Relaxed surfaces of PtGe (P63/mmc)

Miller indices refer to the conventional cell with roughly a = 3.8 Å, c = 5.5 Å. A slab's termination, or an adsorbate's site, needn't be the most stable one. Unless it was free, the lattice is the bulk crystal's, which may come from another functional.

A (10-10) slab (6 Ge and 6 Pt atoms), relaxed in RPBE:
12
Lattice="3.9029 0 0 0 5.4549 0 0 0 23.2333" pbc="T T F"
Ge 0 4.091 7.211
Pt 1.951 2.736 8.365
Pt 1.951 5.446 8.365
Ge 0 1.364 9.319
Ge 1.951 4.091 10.521
Pt 0 0 11.617
Pt 0 2.727 11.617
Ge 1.951 1.364 12.712
Ge 0 4.091 13.914
Pt 1.951 0.009 14.868
Pt 1.951 2.719 14.868
Ge 0 1.364 16.022
